Relaxed surfaces of Bi4Ge3O12 (I-43d)

Miller indices refer to the conventional cell with roughly a = 10.5 Å. A slab's termination, or an adsorbate's site, needn't be the most stable one. Unless it was free, the lattice is the bulk crystal's, which may come from another functional.

A (110) slab (16 Bi, 12 Ge and 48 O atoms), relaxed in r2SCAN:
76
Lattice="9.1306 0 0 -3.0435 8.6084 0 0 0 30.6446" pbc="T T F"
O 4.198 6.288 7.543
Bi 3.322 8.235 8.349
O 7.533 1.364 8.44
O 6.974 5.997 8.732
Ge 5.247 5.955 8.881
Bi 2.541 3.362 9.265
O -0.024 7.845 9.519
O 0.941 2.047 9.657
O 4.765 7.455 9.746
Ge 8.338 2.044 9.831
O 4.692 4.551 9.812
O 7.672 3.641 10.166
Bi -0.82 5.821 10.299
O 3.737 2.066 10.404
O 5.553 0.013 10.459
Ge 3.802 0.286 10.627
O 1.8 4.559 10.824
O 8.05 1.244 11.393
Bi 5.606 3.563 11.517
O 6.63 5.573 11.904
Bi 4.12 7.927 11.896
O 3.147 0.073 12.239
Ge 2.313 4.891 12.485
O 2.094 6.602 12.739
Bi 1 1.487 12.818
O 4.003 4.499 12.752
O -2.827 8.072 13.057
O 6.075 0.606 13.361
Ge -2.257 6.465 13.44
O 1.361 3.902 13.58
O -0.575 6.331 13.862
Bi 0.965 7.928 14.064
O 6.168 3.285 14.169
O -0.516 1.972 14.303
Ge 6.88 1.71 14.458
O 2.177 0.995 14.594
O 5.91 6.001 14.818
Bi 0.082 4.318 15.321
Bi 4.648 4.318 15.323
O 1.345 6.001 15.827
O 6.742 0.995 16.051
Ge 2.315 1.71 16.187
O 4.049 1.972 16.341
O 1.602 3.285 16.475
Bi 5.53 7.928 16.581
O 3.99 6.331 16.783
O 5.926 3.902 17.065
Ge 2.308 6.465 17.204
O 1.51 0.606 17.283
O 1.739 8.072 17.587
Bi 5.565 1.487 17.827
O -0.562 4.499 17.893
O 6.66 6.602 17.905
Ge 6.878 4.891 18.16
O 7.713 0.073 18.405
O 2.065 5.573 18.741
Bi -0.446 7.927 18.749
Bi 1.041 3.563 19.128
O 3.485 1.244 19.252
O 6.366 4.559 19.82
Ge 8.367 0.286 20.018
O 0.988 0.013 20.185
O 8.302 2.066 20.24
Bi 3.746 5.821 20.346
O 3.106 3.641 20.479
Ge 3.773 2.044 20.814
O 0.127 4.551 20.832
O 0.2 7.455 20.898
O 5.507 2.047 20.987
O 4.541 7.845 21.126
Bi 7.107 3.362 21.38
Ge 0.682 5.955 21.764
O 2.408 5.997 21.913
O 2.967 1.364 22.205
Bi -1.244 8.235 22.296
O -0.368 6.288 23.101
